Relaxed surfaces of Lu2Co3Al (R-3m)

Miller indices refer to the conventional cell with roughly a = 5.2 Å, c = 11.4 Å. A slab's termination, or an adsorbate's site, needn't be the most stable one. Unless it was free, the lattice is the bulk crystal's, which may come from another functional.

A (0001) slab (6 Al, 18 Co and 12 Lu atoms, net moment 22 μB), relaxed in r2SCAN:
36
Lattice="5.0624 0 0 0 8.7683 0 0 0 27.9859" pbc="T T F"
Al 0 0.066 7.805
Lu 2.531 1.765 8.158
Lu 0 5.787 8.242
Co 0 1.559 9.736
Co 1.275 8.018 9.744
Co 3.788 8.018 9.744
Co 1.285 3.715 9.794
Co 3.777 3.715 9.794
Co 2.531 5.815 9.786
Lu 2.531 1.428 11.179
Lu 0 5.844 11.267
Al 0 2.903 11.894
Al 2.531 7.303 11.873
Lu 0 0.003 12.474
Lu 2.531 4.357 12.478
Co 2.531 0 13.993
Co 1.271 2.183 13.996
Co 3.791 2.183 13.996
Co 0 4.384 13.993
Co 1.271 6.585 13.99
Co 3.791 6.585 13.99
Lu 2.531 4.411 15.508
Lu 0 8.765 15.512
Al 2.531 1.466 16.113
Al 0 5.866 16.092
Lu 0 2.924 16.719
Lu 2.531 7.34 16.806
Co 1.275 0.75 18.242
Co 3.788 0.75 18.242
Co 2.531 2.954 18.199
Co 1.285 5.054 18.192
Co 3.777 5.054 18.192
Co 0 7.209 18.25
Lu 0 2.982 19.744
Lu 2.531 7.003 19.828
Al 0 8.702 20.181

A (0001) slab with O added as an adsorbate (12 Al, 36 Co, 24 Lu and 1 O atoms, net moment 43.6 μB), relaxed in r2SCAN with the first 42 atoms held:
73
Lattice="5.0624 8.7683 0 -5.0624 8.7683 0 0 0 27.9859" pbc="T T F"
Al 0 0.066 6.555
Al 0 8.835 6.555
Lu -2.531 10.533 6.908
Lu 2.531 10.533 6.908
Lu 0 5.787 6.992
Lu 0 14.555 6.992
Co 0 1.559 8.486
Co -1.285 3.715 8.544
Co 1.285 3.715 8.544
Co -2.531 5.815 8.536
Co 2.531 5.815 8.536
Co -3.788 8.018 8.494
Co -1.275 8.018 8.494
Co 1.275 8.018 8.494
Co 3.788 8.018 8.494
Co 0 10.327 8.486
Co -1.285 12.483 8.544
Co 1.285 12.483 8.544
Lu -2.531 10.196 9.929
Lu 2.531 10.196 9.929
Lu 0 5.844 10.017
Lu 0 14.612 10.017
Al 0 2.903 10.644
Al -2.531 7.303 10.623
Al 2.531 7.303 10.623
Al 0 11.671 10.644
Lu 0 0.003 11.224
Lu 0 8.772 11.224
Lu -2.531 13.126 11.228
Lu 2.531 13.126 11.228
Co 0 4.384 12.743
Co -3.791 6.585 12.74
Co -1.271 6.585 12.74
Co 1.271 6.585 12.74
Co 3.791 6.585 12.74
Co -2.531 8.768 12.743
Co 2.531 8.768 12.743
Co -3.791 10.952 12.746
Co -1.271 10.952 12.746
Co 1.271 10.952 12.746
Co 3.791 10.952 12.746
Co 0 13.152 12.743
Lu 2.531 4.399 14.232
Lu 0.028 8.779 14.286
Lu 5.034 8.779 14.286
Lu 2.531 13.149 14.288
Al -0.003 5.863 14.825
Al -2.531 10.209 14.839
Al 2.531 10.24 14.841
Al 0.003 14.631 14.825
Lu -2.531 7.304 15.5
Lu -0.019 2.913 15.634
Lu 0.019 11.682 15.634
Lu 2.531 7.332 15.711
Co 1.275 5.083 16.813
Co -2.531 11.721 16.787
Co -1.275 13.851 16.813
Co 1.354 9.591 16.921
Co 3.709 9.591 16.921
Co -1.273 5.13 16.988
Co -0.028 7.252 17.014
Co -3.761 9.495 17.002
Co -1.302 9.495 17.002
Co 2.531 11.796 16.98
Co 1.273 13.898 16.988
Co 0.028 16.02 17.014
Lu -2.531 7.315 18.561
Lu 0.829 3.293 18.776
Lu -0.829 12.062 18.776
Lu 2.531 6.279 18.851
Al 0.218 8.829 18.875
Al 4.844 8.829 18.875
O -2.531 13.042 19.698

A (0001) slab with O added as an adsorbate (12 Al, 36 Co, 24 Lu and 1 O atoms, net moment 44.7 μB), relaxed in r2SCAN with the first 42 atoms held:
73
Lattice="5.0624 8.7683 0 -5.0624 8.7683 0 0 0 27.9859" pbc="T T F"
Al 0 0.066 6.555
Al 0 8.835 6.555
Lu -2.531 10.533 6.908
Lu 2.531 10.533 6.908
Lu 0 5.787 6.992
Lu 0 14.555 6.992
Co 0 1.559 8.486
Co -1.285 3.715 8.544
Co 1.285 3.715 8.544
Co -2.531 5.815 8.536
Co 2.531 5.815 8.536
Co -3.788 8.018 8.494
Co -1.275 8.018 8.494
Co 1.275 8.018 8.494
Co 3.788 8.018 8.494
Co 0 10.327 8.486
Co -1.285 12.483 8.544
Co 1.285 12.483 8.544
Lu -2.531 10.196 9.929
Lu 2.531 10.196 9.929
Lu 0 5.844 10.017
Lu 0 14.612 10.017
Al 0 2.903 10.644
Al -2.531 7.303 10.623
Al 2.531 7.303 10.623
Al 0 11.671 10.644
Lu 0 0.003 11.224
Lu 0 8.772 11.224
Lu -2.531 13.126 11.228
Lu 2.531 13.126 11.228
Co 0 4.384 12.743
Co -3.791 6.585 12.74
Co -1.271 6.585 12.74
Co 1.271 6.585 12.74
Co 3.791 6.585 12.74
Co -2.531 8.768 12.743
Co 2.531 8.768 12.743
Co -3.791 10.952 12.746
Co -1.271 10.952 12.746
Co 1.271 10.952 12.746
Co 3.791 10.952 12.746
Co 0 13.152 12.743
Lu -0.004 8.78 14.269
Lu -2.506 13.166 14.259
Lu 2.514 13.155 14.287
Lu -0.005 17.522 14.266
Al -0.002 5.86 14.848
Al -2.53 10.234 14.802
Al 2.516 10.229 14.932
Al 0.002 14.615 14.859
Lu -0.015 2.939 15.428
Lu -2.53 7.275 15.608
Lu 2.525 7.319 15.566
Lu 0.025 11.709 15.65
Co -1.254 9.443 16.799
Co 1.107 9.407 16.85
Co -3.825 9.532 16.893
Co -2.622 11.692 16.895
Co -1.278 5.088 16.973
Co 1.313 5.06 16.974
Co -0.003 7.173 17.043
Co 3.911 9.42 16.98
Co 2.572 11.813 16.978
Co -1.276 13.818 16.987
Co 0.04 16.079 16.98
Co 1.246 13.909 17.073
Lu -0.022 2.872 18.46
Lu 2.886 7.076 18.61
Lu -2.581 7.93 18.696
Al 2.35 10.179 18.802
Lu -0.763 11.239 18.762
Al 0.316 8.533 19.036
O -1.213 9.294 19.672

A (0001) slab (12 Al, 36 Co and 24 Lu atoms, net moment 43.9 μB), relaxed in r2SCAN with the first 42 atoms held:
72
Lattice="5.0624 8.7683 0 -5.0624 8.7683 0 0 0 27.9859" pbc="T T F"
Al 0 0.066 6.555
Al 0 8.835 6.555
Lu -2.531 10.533 6.908
Lu 2.531 10.533 6.908
Lu 0 5.787 6.992
Lu 0 14.555 6.992
Co 0 1.559 8.486
Co -1.285 3.715 8.544
Co 1.285 3.715 8.544
Co -2.531 5.815 8.536
Co 2.531 5.815 8.536
Co -3.788 8.018 8.494
Co -1.275 8.018 8.494
Co 1.275 8.018 8.494
Co 3.788 8.018 8.494
Co 0 10.327 8.486
Co -1.285 12.483 8.544
Co 1.285 12.483 8.544
Lu -2.531 10.196 9.929
Lu 2.531 10.196 9.929
Lu 0 5.844 10.017
Lu 0 14.612 10.017
Al 0 2.903 10.644
Al -2.531 7.303 10.623
Al 2.531 7.303 10.623
Al 0 11.671 10.644
Lu 0 0.003 11.224
Lu 0 8.772 11.224
Lu -2.531 13.126 11.228
Lu 2.531 13.126 11.228
Co 0 4.384 12.743
Co -3.791 6.585 12.74
Co -1.271 6.585 12.74
Co 1.271 6.585 12.74
Co 3.791 6.585 12.74
Co -2.531 8.768 12.743
Co 2.531 8.768 12.743
Co -3.791 10.952 12.746
Co -1.271 10.952 12.746
Co 1.271 10.952 12.746
Co 3.791 10.952 12.746
Co 0 13.152 12.743
Lu -2.531 4.407 14.261
Lu 2.531 4.407 14.259
Lu 0.001 8.765 14.263
Lu 5.061 8.765 14.263
Al 0 5.862 14.844
Al 0 14.63 14.844
Al -2.531 10.233 14.865
Al 2.531 10.234 14.865
Lu 0.001 2.923 15.481
Lu -2.531 7.334 15.549
Lu -0.001 11.691 15.481
Lu 2.531 7.335 15.553
Co 1.285 5.067 16.947
Co -1.285 13.835 16.947
Co -1.287 5.07 16.95
Co -0.001 7.226 17.001
Co -3.781 9.52 16.993
Co -1.281 9.52 16.993
Co 1.286 9.52 16.994
Co 3.776 9.52 16.994
Co -2.531 11.734 16.954
Co 2.531 11.729 16.96
Co 1.287 13.838 16.95
Co 0.001 15.994 17.001
Lu -0.011 3.009 18.503
Lu 0.011 11.777 18.503
Lu 2.531 7.026 18.582
Lu -2.531 7.053 18.578
Al 0.004 8.731 18.936
Al -0.004 17.499 18.936
